Relaxed structures: P21/m Ir4Si5(001) on P-6m2 WC(10-10)

4 cells of Ir4Si5(001) on 10 of WC(10-10), with [100] along [1-210]; the film is strained by −1.4% and −1.9% in the plane and +1.1% along its normal. The learned potential PET-MAD placed the film on the substrate, for up to three pairs of terminations. DFT then relaxed up to 6 Å on each side of the interface, with the rest of the substrate held and the rest of the film rigid, and the same atoms of each slab alone.

The interface (50 C, 32 Ir, 40 Si and 50 W atoms), relaxed in r2SCAN+rVV10:
172
Lattice="0 5.8098 0 -14.1644 0 0 0 0 38.4" pbc="T T F"
W -11.334 0 7.366
W -8.501 0 7.366
W -5.668 0 7.366
W -2.835 0 7.366
W -0.002 0 7.366
W -11.334 2.905 7.366
W -8.501 2.905 7.366
W -5.668 2.905 7.366
W -2.835 2.905 7.366
W -0.002 2.905 7.366
C -12.751 1.452 8.092
C -9.918 1.452 8.092
C -7.086 1.452 8.092
C -4.253 1.452 8.092
C -1.42 1.452 8.092
C -12.751 4.357 8.092
C -9.918 4.357 8.092
C -7.086 4.357 8.092
C -4.253 4.357 8.092
C -1.42 4.357 8.092
W -11.333 1.453 9.797
W -8.5 1.453 9.797
W -5.667 1.453 9.797
W -2.834 1.453 9.797
W -0.002 1.453 9.797
W -11.333 4.357 9.797
W -8.5 4.357 9.797
W -5.667 4.357 9.797
W -2.834 4.357 9.797
W -0.002 4.357 9.797
C -12.753 0 10.653
C -9.92 0 10.653
C -7.087 0 10.653
C -4.254 0 10.653
C -1.421 0 10.653
C -12.753 2.905 10.653
C -9.92 2.905 10.653
C -7.087 2.905 10.653
C -4.254 2.905 10.653
C -1.421 2.905 10.653
W -11.332 0 12.327
W -8.499 0 12.327
W -5.666 0 12.327
W -2.833 0 12.327
W 0 0 12.327
W -11.332 2.905 12.327
W -8.499 2.905 12.327
W -5.666 2.905 12.327
W -2.833 2.905 12.327
W 0 2.905 12.327
C -12.748 1.453 13.165
C -9.915 1.453 13.165
C -7.082 1.453 13.165
C -4.249 1.453 13.165
C -1.416 1.453 13.165
C -12.748 4.357 13.165
C -9.915 4.357 13.165
C -7.082 4.357 13.165
C -4.249 4.357 13.165
C -1.416 4.357 13.165
W -14.16 1.451 14.833
W -8.498 1.452 14.846
W -2.837 1.45 14.833
W -14.16 4.359 14.83
W -8.498 4.355 14.835
W -2.837 4.359 14.83
W -11.329 1.451 14.856
W -5.668 1.451 14.856
W -11.33 4.357 14.851
W -5.667 4.357 14.851
C -1.416 2.908 15.639
C -1.416 5.806 15.648
C -12.737 2.914 15.686
C -9.92 2.909 15.689
C -7.077 2.909 15.69
C -4.26 2.914 15.686
C -12.739 5.805 15.694
C -9.923 5.804 15.69
C -7.074 5.804 15.69
C -4.258 5.805 15.694
W -8.498 2.941 17.339
W -2.816 2.925 17.311
W -0.017 2.926 17.312
W -8.498 5.796 17.325
W -2.83 5.799 17.329
W -0.003 5.799 17.33
W -11.344 2.929 17.392
W -5.653 2.929 17.393
W -11.32 5.808 17.393
W -5.677 5.808 17.393
C -1.417 4.348 17.912
C -1.417 1.457 17.974
C -9.834 1.448 18.078
C -7.163 1.448 18.079
C -12.718 1.46 18.051
C -4.279 1.459 18.05
C -12.847 4.353 18.226
C -9.933 4.362 18.219
C -7.063 4.363 18.222
C -4.15 4.353 18.226
Si -8.5 1.46 19.524
Si -12.138 1.646 19.788
Si -4.854 1.647 19.788
Si -1.415 1.553 19.766
Si -10.126 4.396 20.1
Si -6.867 4.4 20.106
Si -13.547 4.473 20.148
Si -3.446 4.47 20.145
Ir -10.249 2.268 21.225
Ir -6.744 2.264 21.223
Ir -1.413 5.601 21.226
Ir -11.758 5.686 21.225
Ir -5.224 5.686 21.227
Ir -13.886 2.222 21.268
Ir -3.109 2.222 21.268
Ir -8.504 5.756 21.292
Si -12.042 3.486 22.176
Si -8.495 3.529 22.195
Si -4.954 3.485 22.176
Si -1.415 3.525 22.286
Si -13.813 0.567 23.033
Si -3.182 0.566 23.034
Si -10.246 0.613 23.085
Si -6.748 0.613 23.082
Ir -13.797 2.802 24.008
Ir -10.262 2.809 24.009
Ir -6.732 2.809 24.008
Ir -3.197 2.802 24.008
Ir -12.026 5.112 23.985
Ir -8.496 5.106 24.021
Ir -4.971 5.112 23.986
Ir -1.414 5.109 24.035
Si -12.034 1.522 24.899
Si -8.497 1.537 24.912
Si -4.96 1.521 24.899
Si -1.415 1.534 24.897
Si -13.808 4.494 25.713
Si -10.267 4.494 25.713
Si -6.726 4.494 25.713
Si -3.185 4.494 25.713
Ir -13.81 2.237 26.82
Ir -10.269 2.237 26.82
Ir -6.728 2.237 26.82
Ir -3.186 2.237 26.82
Ir -12.04 5.785 26.781
Ir -8.498 5.785 26.781
Ir -4.957 5.785 26.781
Ir -1.416 5.785 26.781
Si -12.037 3.555 27.421
Si -8.496 3.555 27.421
Si -4.955 3.555 27.421
Si -1.414 3.555 27.421
Si -13.808 0.399 28.441
Si -10.267 0.399 28.441
Si -6.726 0.399 28.441
Si -3.185 0.399 28.441
Si -13.81 3.01 29.184
Si -10.269 3.01 29.184
Si -6.728 3.01 29.184
Si -3.187 3.01 29.184
Ir -12.04 4.565 29.54
Ir -8.499 4.565 29.54
Ir -4.958 4.565 29.54
Ir -1.417 4.565 29.54
Ir -13.81 1.184 30.617
Ir -10.268 1.184 30.617
Ir -6.727 1.184 30.617
Ir -3.186 1.184 30.617
Si -12.038 2.645 31.002
Si -8.497 2.645 31.002
Si -4.956 2.645 31.002
Si -1.415 2.645 31.002

The strained slab of P21/m Ir4Si5(001) alone (32 Ir and 40 Si atoms), relaxed in r2SCAN+rVV10:
72
Lattice="0 5.8098 0 -14.1644 0 0 0 0 25.6" pbc="T T F"
Si -12.035 1.632 7.179
Si -8.494 1.632 7.179
Si -4.953 1.632 7.179
Si -1.412 1.632 7.179
Si -13.805 4.397 8.025
Si -10.264 4.397 8.025
Si -6.723 4.397 8.025
Si -3.181 4.397 8.025
Ir -13.805 2.149 8.656
Ir -10.264 2.149 8.656
Ir -6.723 2.149 8.656
Ir -3.182 2.149 8.656
Ir -12.034 5.661 8.727
Ir -8.493 5.661 8.727
Ir -4.952 5.661 8.727
Ir -1.411 5.661 8.727
Si -12.035 3.45 9.749
Si -8.494 3.45 9.749
Si -4.952 3.45 9.749
Si -1.411 3.45 9.749
Si -13.805 0.561 10.536
Si -10.264 0.561 10.536
Si -6.723 0.561 10.536
Si -3.182 0.561 10.536
Ir -13.805 2.779 11.472
Ir -10.264 2.779 11.472
Ir -6.723 2.779 11.472
Ir -3.182 2.779 11.472
Ir -12.034 5.086 11.491
Ir -8.493 5.086 11.491
Ir -4.952 5.086 11.491
Ir -1.411 5.086 11.491
Si -12.034 1.497 12.398
Si -8.493 1.497 12.398
Si -4.952 1.497 12.398
Si -1.411 1.497 12.398
Si -13.804 4.455 13.191
Si -10.263 4.455 13.191
Si -6.722 4.455 13.191
Si -3.181 4.455 13.191
Ir -13.806 2.199 14.298
Ir -10.264 2.199 14.298
Ir -6.723 2.199 14.298
Ir -3.182 2.199 14.298
Ir -12.036 5.747 14.259
Ir -8.494 5.747 14.259
Ir -4.953 5.747 14.259
Ir -1.412 5.747 14.259
Si -12.033 3.517 14.9
Si -8.492 3.517 14.9
Si -4.951 3.517 14.9
Si -1.41 3.517 14.9
Si -13.804 0.36 15.919
Si -10.263 0.36 15.919
Si -6.722 0.36 15.919
Si -3.181 0.36 15.919
Si -13.806 2.972 16.662
Si -10.265 2.972 16.662
Si -6.724 2.972 16.662
Si -3.183 2.972 16.662
Ir -12.036 4.526 17.018
Ir -8.495 4.526 17.018
Ir -4.954 4.526 17.018
Ir -1.413 4.526 17.018
Ir -13.805 1.145 18.095
Ir -10.264 1.145 18.095
Ir -6.723 1.145 18.095
Ir -3.182 1.145 18.095
Si -12.034 2.607 18.48
Si -8.493 2.607 18.48
Si -4.952 2.607 18.48
Si -1.41 2.607 18.48

The interface (50 C, 32 Ir, 40 Si and 50 W atoms), relaxed in r2SCAN+rVV10:
172
Lattice="0 5.8098 0 -14.1644 0 0 0 0 38.4" pbc="T T F"
W -11.334 0 7.348
W -8.501 0 7.348
W -5.668 0 7.348
W -2.835 0 7.348
W -0.002 0 7.348
W -11.334 2.905 7.348
W -8.501 2.905 7.348
W -5.668 2.905 7.348
W -2.835 2.905 7.348
W -0.002 2.905 7.348
C -12.751 1.452 8.075
C -9.918 1.452 8.075
C -7.086 1.452 8.075
C -4.253 1.452 8.075
C -1.42 1.452 8.075
C -12.751 4.357 8.075
C -9.918 4.357 8.075
C -7.086 4.357 8.075
C -4.253 4.357 8.075
C -1.42 4.357 8.075
W -11.333 1.453 9.779
W -8.5 1.453 9.779
W -5.667 1.453 9.779
W -2.834 1.453 9.779
W -0.002 1.453 9.779
W -11.333 4.357 9.779
W -8.5 4.357 9.779
W -5.667 4.357 9.779
W -2.834 4.357 9.779
W -0.002 4.357 9.779
C -12.753 0 10.635
C -9.92 0 10.635
C -7.087 0 10.635
C -4.254 0 10.635
C -1.421 0 10.635
C -12.753 2.905 10.635
C -9.92 2.905 10.635
C -7.087 2.905 10.635
C -4.254 2.905 10.635
C -1.421 2.905 10.635
W -11.332 0 12.309
W -8.499 0 12.309
W -5.666 0 12.309
W -2.833 0 12.309
W 0 0 12.309
W -11.332 2.905 12.309
W -8.499 2.905 12.309
W -5.666 2.905 12.309
W -2.833 2.905 12.309
W 0 2.905 12.309
C -12.748 1.453 13.148
C -9.915 1.453 13.148
C -7.082 1.453 13.148
C -4.249 1.453 13.148
C -1.416 1.453 13.148
C -12.748 4.357 13.148
C -9.915 4.357 13.148
C -7.082 4.357 13.148
C -4.249 4.357 13.148
C -1.416 4.357 13.148
W -11.333 1.45 14.829
W -5.664 1.45 14.829
W -2.831 1.441 14.822
W -0.002 1.441 14.822
W -8.499 1.451 14.826
W -11.334 4.367 14.825
W -8.499 4.368 14.816
W -5.664 4.367 14.825
W -2.832 4.359 14.825
W -0.001 4.359 14.825
C -12.751 2.907 15.639
C -9.915 2.914 15.63
C -7.082 2.914 15.63
C -4.246 2.907 15.639
C -1.416 2.901 15.649
C -9.915 0.007 15.689
C -7.082 0.007 15.689
C -12.75 5.802 15.687
C -4.247 5.802 15.687
C -1.416 5.796 15.688
W -14.156 2.889 17.304
W -11.314 2.926 17.291
W -5.684 2.926 17.291
W -2.841 2.889 17.304
W -8.499 2.963 17.28
W -14.157 5.78 17.38
W -11.33 5.797 17.38
W -8.499 5.808 17.374
W -5.667 5.797 17.38
W -2.841 5.78 17.38
C -1.417 1.431 18.058
C -12.701 1.455 18.065
C -9.891 1.521 18.107
C -7.107 1.521 18.108
C -4.297 1.455 18.065
C -12.81 4.324 18.093
C -4.187 4.324 18.093
C -1.415 4.315 18.105
C -9.938 4.358 18.06
C -7.06 4.358 18.06
Si -8.5 1.429 19.587
Si -12.223 2.067 19.745
Si -4.778 2.063 19.745
Si -1.418 2.053 19.748
Ir -10.078 3.2 19.864
Ir -6.922 3.199 19.863
Ir -13.932 3.761 19.948
Ir -3.071 3.758 19.951
Ir -12.192 0.139 21.183
Ir -4.81 0.137 21.183
Ir -1.417 0.193 21.23
Ir -8.5 5.55 21.168
Si -10.259 1.445 21.509
Si -6.742 1.445 21.509
Si -13.864 1.793 21.564
Si -3.137 1.792 21.564
Si -10.289 4.025 22.149
Si -6.712 4.025 22.149
Si -13.846 4.237 22.292
Si -3.155 4.236 22.293
Si -8.5 0.901 23.248
Si -12.053 0.997 23.302
Si -4.948 0.997 23.302
Si -1.418 1.028 23.353
Ir -13.802 2.34 23.915
Ir -10.239 2.257 23.86
Ir -6.762 2.257 23.86
Ir -3.199 2.339 23.915
Ir -8.5 4.529 23.936
Ir -11.991 4.561 23.897
Ir -5.01 4.561 23.898
Ir -1.418 4.595 23.956
Si -13.812 0.058 25.013
Si -10.271 0.058 25.013
Si -6.73 0.058 25.013
Si -3.189 0.058 25.013
Si -12.042 3.029 25.791
Si -8.501 3.029 25.791
Si -4.96 3.029 25.791
Si -1.419 3.029 25.791
Ir -13.813 1.753 26.707
Ir -10.272 1.753 26.707
Ir -6.731 1.753 26.707
Ir -3.189 1.753 26.707
Ir -12.043 5.264 26.68
Ir -8.502 5.264 26.68
Ir -4.96 5.264 26.68
Ir -1.419 5.264 26.68
Si -13.812 3.978 27.637
Si -10.271 3.978 27.637
Si -6.73 3.978 27.637
Si -3.189 3.978 27.637
Si -12.042 1.109 28.44
Si -8.501 1.109 28.44
Si -4.96 1.109 28.44
Si -1.419 1.109 28.44
Ir -12.045 4.659 29.449
Ir -8.504 4.659 29.449
Ir -4.962 4.659 29.449
Ir -1.421 4.659 29.449
Ir -13.813 2.384 29.516
Ir -10.272 2.384 29.516
Ir -6.731 2.384 29.516
Ir -3.19 2.384 29.516
Si -13.814 0.138 30.137
Si -10.273 0.138 30.137
Si -6.731 0.138 30.137
Si -3.19 0.138 30.137
Si -12.043 2.946 31.072
Si -8.502 2.946 31.072
Si -4.961 2.946 31.072
Si -1.42 2.946 31.072

The strained slab of P21/m Ir4Si5(001) alone (32 Ir and 40 Si atoms), relaxed in r2SCAN+rVV10:
72
Lattice="0 5.8098 0 -14.1644 0 0 0 0 25.6" pbc="T T F"
Si -12.034 1.666 7.013
Si -4.952 1.666 7.013
Si -8.493 2.254 7.298
Si -1.41 2.253 7.298
Ir -13.545 3.373 7.555
Ir -10.522 3.373 7.555
Ir -6.463 3.373 7.555
Ir -3.44 3.373 7.555
Ir -8.493 0.148 8.622
Ir -1.411 0.147 8.622
Ir -12.033 5.71 8.63
Ir -4.951 5.71 8.63
Si -13.746 1.561 8.978
Si -10.321 1.561 8.978
Si -6.664 1.561 8.978
Si -3.239 1.561 8.978
Si -13.815 4.182 9.717
Si -10.252 4.182 9.718
Si -6.733 4.182 9.717
Si -3.169 4.182 9.718
Si -12.034 0.995 10.739
Si -8.493 1.031 10.747
Si -4.951 0.995 10.739
Si -1.41 1.031 10.747
Ir -13.794 2.325 11.338
Ir -10.273 2.325 11.338
Ir -6.712 2.325 11.338
Ir -3.191 2.325 11.338
Ir -12.034 4.599 11.4
Ir -8.492 4.599 11.366
Ir -4.951 4.599 11.4
Ir -1.41 4.599 11.366
Si -13.804 0.095 12.472
Si -10.263 0.095 12.472
Si -6.722 0.095 12.472
Si -3.181 0.095 12.472
Si -12.034 3.065 13.251
Si -8.493 3.065 13.251
Si -4.952 3.065 13.251
Si -1.411 3.065 13.251
Ir -12.035 5.301 14.139
Ir -8.494 5.301 14.139
Ir -4.952 5.301 14.139
Ir -1.411 5.301 14.139
Ir -13.805 1.789 14.166
Ir -10.264 1.789 14.166
Ir -6.723 1.789 14.166
Ir -3.181 1.789 14.166
Si -13.804 4.014 15.096
Si -10.263 4.014 15.096
Si -6.722 4.014 15.096
Si -3.181 4.014 15.096
Si -12.034 1.146 15.9
Si -8.493 1.146 15.9
Si -4.952 1.146 15.9
Si -1.411 1.146 15.9
Ir -12.037 4.695 16.908
Ir -8.496 4.695 16.908
Ir -4.954 4.695 16.908
Ir -1.413 4.695 16.908
Ir -13.805 2.421 16.975
Ir -10.264 2.421 16.975
Ir -6.723 2.421 16.975
Ir -3.182 2.421 16.975
Si -13.806 0.174 17.596
Si -10.264 0.174 17.596
Si -6.723 0.174 17.596
Si -3.182 0.174 17.596
Si -12.035 2.982 18.531
Si -8.494 2.982 18.531
Si -4.953 2.982 18.531
Si -1.412 2.982 18.531

The interface (50 C, 32 Ir, 40 Si and 50 W atoms), relaxed in r2SCAN+rVV10:
172
Lattice="0 5.8098 0 -14.1644 0 0 0 0 38.4" pbc="T T F"
W -11.334 0 7.612
W -8.501 0 7.612
W -5.668 0 7.612
W -2.835 0 7.612
W -0.002 0 7.612
W -11.334 2.905 7.612
W -8.501 2.905 7.612
W -5.668 2.905 7.612
W -2.835 2.905 7.612
W -0.002 2.905 7.612
C -12.751 1.452 8.338
C -9.918 1.452 8.338
C -7.086 1.452 8.338
C -4.253 1.452 8.338
C -1.42 1.452 8.338
C -12.751 4.357 8.338
C -9.918 4.357 8.338
C -7.086 4.357 8.338
C -4.253 4.357 8.338
C -1.42 4.357 8.338
W -11.333 1.453 10.043
W -8.5 1.453 10.043
W -5.667 1.453 10.043
W -2.834 1.453 10.043
W -0.002 1.453 10.043
W -11.333 4.357 10.043
W -8.5 4.357 10.043
W -5.667 4.357 10.043
W -2.834 4.357 10.043
W -0.002 4.357 10.043
C -12.753 0 10.899
C -9.92 0 10.899
C -7.087 0 10.899
C -4.254 0 10.899
C -1.421 0 10.899
C -12.753 2.905 10.899
C -9.92 2.905 10.899
C -7.087 2.905 10.899
C -4.254 2.905 10.899
C -1.421 2.905 10.899
W -11.332 0 12.573
W -8.499 0 12.573
W -5.666 0 12.573
W -2.833 0 12.573
W 0 0 12.573
W -11.332 2.905 12.573
W -8.499 2.905 12.573
W -5.666 2.905 12.573
W -2.833 2.905 12.573
W 0 2.905 12.573
C -12.748 1.453 13.412
C -9.915 1.453 13.412
C -7.082 1.453 13.412
C -4.249 1.453 13.412
C -1.416 1.453 13.412
C -12.748 4.357 13.412
C -9.915 4.357 13.412
C -7.082 4.357 13.412
C -4.249 4.357 13.412
C -1.416 4.357 13.412
W -11.337 1.456 15.085
W -8.499 1.451 15.066
W -5.661 1.456 15.085
W -2.83 1.46 15.093
W -0.003 1.46 15.093
W -11.338 4.353 15.092
W -8.499 4.354 15.064
W -5.659 4.353 15.092
W -2.83 4.352 15.107
W -0.003 4.352 15.107
C -12.749 0.006 15.925
C -9.922 0.004 15.893
C -7.075 0.004 15.894
C -4.248 0.006 15.925
C -1.416 0.007 15.94
C -9.926 2.893 15.906
C -7.071 2.893 15.906
C -12.75 2.896 15.961
C -4.247 2.896 15.961
C -1.416 2.898 15.981
W -8.499 2.884 17.523
W -8.499 5.775 17.537
W -14.154 0.014 17.596
W -2.843 0.014 17.596
W -11.31 2.895 17.644
W -5.687 2.895 17.644
W -11.303 5.806 17.587
W -5.694 5.806 17.587
W -14.156 2.889 17.676
W -2.841 2.889 17.676
C -9.914 4.339 18.163
C -7.083 4.339 18.163
C -12.803 4.368 18.262
C -4.194 4.368 18.262
C -1.416 4.372 18.334
C -9.807 1.465 18.39
C -7.191 1.464 18.39
C -12.682 1.442 18.508
C -4.315 1.441 18.508
C -1.416 1.446 18.544
Si -8.499 1.28 19.842
Ir -13.978 4.6 20.02
Ir -3.018 4.6 20.02
Si -12.213 0.642 20.125
Si -4.783 0.642 20.125
Ir -10.362 4.715 20.066
Ir -6.632 4.715 20.067
Si -1.416 0.687 20.216
Si -12.063 3.442 20.979
Si -4.932 3.442 20.979
Si -8.497 3.612 21.035
Si -1.415 3.314 21.162
Si -10.261 0.311 21.924
Si -6.733 0.311 21.924
Si -13.819 0.215 21.977
Si -3.177 0.215 21.977
Ir -8.497 1.658 22.378
Ir -12.058 1.599 22.474
Ir -4.937 1.599 22.474
Ir -1.415 1.534 22.601
Ir -10.308 3.908 22.741
Ir -6.687 3.908 22.741
Ir -13.792 3.838 22.751
Ir -3.203 3.838 22.751
Si -12.044 5.215 23.724
Si -8.498 5.2 23.699
Si -4.951 5.215 23.724
Si -1.415 5.131 23.754
Si -10.27 2.326 24.523
Si -6.726 2.326 24.523
Si -13.805 2.311 24.557
Si -3.191 2.311 24.557
Ir -12.039 1.048 25.429
Ir -8.498 1.048 25.429
Ir -4.957 1.048 25.429
Ir -1.416 1.048 25.429
Ir -13.809 4.551 25.44
Ir -10.268 4.551 25.44
Ir -6.727 4.551 25.44
Ir -3.186 4.551 25.44
Si -12.038 3.263 26.361
Si -8.496 3.263 26.361
Si -4.955 3.263 26.361
Si -1.414 3.263 26.361
Si -13.807 0.427 27.175
Si -10.266 0.427 27.175
Si -6.725 0.427 27.175
Si -3.183 0.427 27.175
Ir -12.037 1.703 28.196
Ir -8.496 1.703 28.196
Ir -4.955 1.703 28.196
Ir -1.414 1.703 28.196
Ir -13.807 3.94 28.204
Ir -10.266 3.94 28.204
Ir -6.725 3.94 28.204
Ir -3.184 3.94 28.204
Si -12.035 5.238 28.831
Si -8.494 5.238 28.831
Si -4.953 5.238 28.831
Si -1.412 5.238 28.831
Si -13.804 2.242 30.033
Si -10.263 2.242 30.033
Si -6.722 2.242 30.033
Si -3.181 2.242 30.033
Si -13.807 4.69 30.726
Si -10.266 4.69 30.726
Si -6.725 4.69 30.726
Si -3.184 4.69 30.726
Ir -12.038 0.491 30.787
Ir -8.497 0.491 30.787
Ir -4.956 0.491 30.787
Ir -1.415 0.491 30.787

The strained slab of P21/m Ir4Si5(001) alone (32 Ir and 40 Si atoms), relaxed in r2SCAN+rVV10:
72
Lattice="0 5.8098 0 -14.1644 0 0 0 0 24" pbc="T T F"
Ir -10.183 4.89 6.65
Ir -3.101 4.89 6.649
Si -8.496 0.782 6.72
Si -1.413 0.781 6.72
Ir -13.89 4.891 6.65
Ir -6.808 4.891 6.65
Si -12.036 0.531 6.76
Si -4.954 0.531 6.76
Si -8.495 3.223 7.398
Si -1.413 3.223 7.398
Si -12.036 3.398 7.483
Si -4.954 3.398 7.483
Si -13.836 0.224 8.598
Si -10.237 0.224 8.598
Si -6.754 0.224 8.598
Si -3.154 0.224 8.598
Ir -12.036 1.535 9.1
Ir -4.954 1.535 9.1
Ir -8.495 1.557 9.216
Ir -1.413 1.557 9.216
Ir -13.823 3.794 9.294
Ir -10.25 3.794 9.294
Ir -6.741 3.794 9.294
Ir -3.168 3.794 9.294
Si -12.036 5.095 10.277
Si -8.495 5.105 10.302
Si -4.954 5.095 10.277
Si -1.413 5.105 10.302
Si -13.802 2.256 11.109
Si -10.272 2.256 11.109
Si -6.719 2.256 11.109
Si -3.19 2.256 11.109
Ir -12.037 0.975 12.011
Ir -8.496 0.975 12.011
Ir -4.955 0.975 12.011
Ir -1.414 0.975 12.011
Ir -13.807 4.478 12.023
Ir -10.265 4.478 12.023
Ir -6.724 4.478 12.023
Ir -3.183 4.478 12.023
Si -12.035 3.189 12.943
Si -8.494 3.189 12.943
Si -4.953 3.189 12.943
Si -1.412 3.189 12.943
Si -13.805 0.354 13.757
Si -10.263 0.354 13.757
Si -6.722 0.354 13.757
Si -3.181 0.354 13.757
Ir -12.035 1.629 14.778
Ir -8.494 1.629 14.778
Ir -4.953 1.629 14.778
Ir -1.412 1.629 14.778
Ir -13.805 3.867 14.787
Ir -10.264 3.867 14.787
Ir -6.723 3.867 14.787
Ir -3.182 3.867 14.787
Si -12.033 5.165 15.413
Si -8.492 5.165 15.413
Si -4.951 5.165 15.413
Si -1.41 5.165 15.413
Si -13.802 2.168 16.616
Si -10.261 2.168 16.616
Si -6.72 2.168 16.616
Si -3.179 2.168 16.616
Si -13.805 4.617 17.308
Si -10.264 4.617 17.308
Si -6.723 4.617 17.308
Si -3.182 4.617 17.308
Ir -12.036 0.418 17.37
Ir -8.495 0.418 17.37
Ir -4.954 0.418 17.37
Ir -1.413 0.418 17.37
